Relaxed point defects in EuNiIn5 (P4/mmm)

Each is one defect in a periodic cell, named by the atoms that it adds and removes. Nearby atoms may have rearranged, and its site needn't be the most stable one. Unless it was free, the lattice is the bulk crystal's, which may come from another functional.

One interstitial Br atom (BrEu10In50Ni10), relaxed in r2SCAN with the lattice free:
71
Lattice="9.2919 4.6453 -7.6301 4.6462 -9.2913 7.6301 27.8759 -9.2933 -15.2619" pbc="T T T"
Ni 32.538 -4.636 -19.119
In 32.572 -6.935 -17.633
In 30.239 -4.705 -17.642
In 34.882 -11.595 -15.281
Eu 32.549 -9.264 -15.316
In 30.206 -6.936 -15.28
Eu 27.783 -4.527 -15.288
Eu 23.353 -0.096 -15.288
In 32.481 -11.618 -13.051
In 30.229 -9.337 -13.05
In 25.576 -9.228 -12.948
In 27.988 -6.977 -12.938
In 25.57 -5.122 -12.819
In 22.759 -2.314 -12.819
Ni 32.548 -13.928 -11.515
Ni 27.882 -9.279 -11.516
Ni 18.6 0.011 -11.488
Ni 23.186 -4.689 -11.397
In 30.213 -14.235 -10.224
In 27.584 -11.602 -10.224
In 32.846 -11.604 -10.223
In 25.545 -9.21 -10.012
In 23.211 -6.981 -10.003
In 20.912 -4.556 -9.986
In 18.67 -2.288 -10.011
In 16.3 -0.023 -10.003
Br 30.215 -11.605 -8.537
In 30.207 -16.26 -7.731
Eu 27.998 -13.819 -7.658
In 25.558 -11.596 -7.731
In 20.934 -6.965 -7.729
Eu 18.493 -4.742 -7.657
In 16.284 -2.301 -7.729
Eu 13.97 0.001 -7.686
In 11.631 2.335 -7.702
Eu 23.246 -9.28 -7.65
In 16.276 -6.959 -5.693
In 11.617 0.068 -5.419
In 9.365 2.349 -5.419
In 27.81 -16.272 -5.305
In 25.55 -14.023 -5.307
In 23.299 -11.61 -5.317
In 20.946 -9.361 -5.304
In 11.609 -4.553 -5.304
In 9.255 -2.303 -5.317
In 13.858 -2.291 -5.307
In 19.086 -6.956 -5.188
In 16.274 -4.149 -5.188
Ni 23.248 -13.916 -3.885
Ni 9.306 0.002 -3.884
Ni 18.654 -9.339 -3.766
Ni 13.9 -4.575 -3.766
In 20.924 -13.618 -2.593
In 18.522 -11.613 -2.356
In 16.266 -9.247 -2.355
In 18.568 -6.968 -2.353
In 13.987 -6.945 -2.354
In 16.289 -4.666 -2.353
In 11.608 -4.599 -2.372
In 9.238 -2.335 -2.381
In 6.995 -0.067 -2.356
Eu 13.944 -9.296 -0.057
Eu 13.938 -4.623 -0.055
In 16.286 -11.624 -0.02
In 11.61 -6.966 -0.018
Eu 9.308 -4.634 -0.018
In 11.651 -9.184 2.323
In 9.389 -6.935 2.327
In 6.977 -4.687 2.314
Ni 9.367 -9.226 3.864
In 4.741 -6.946 5.275
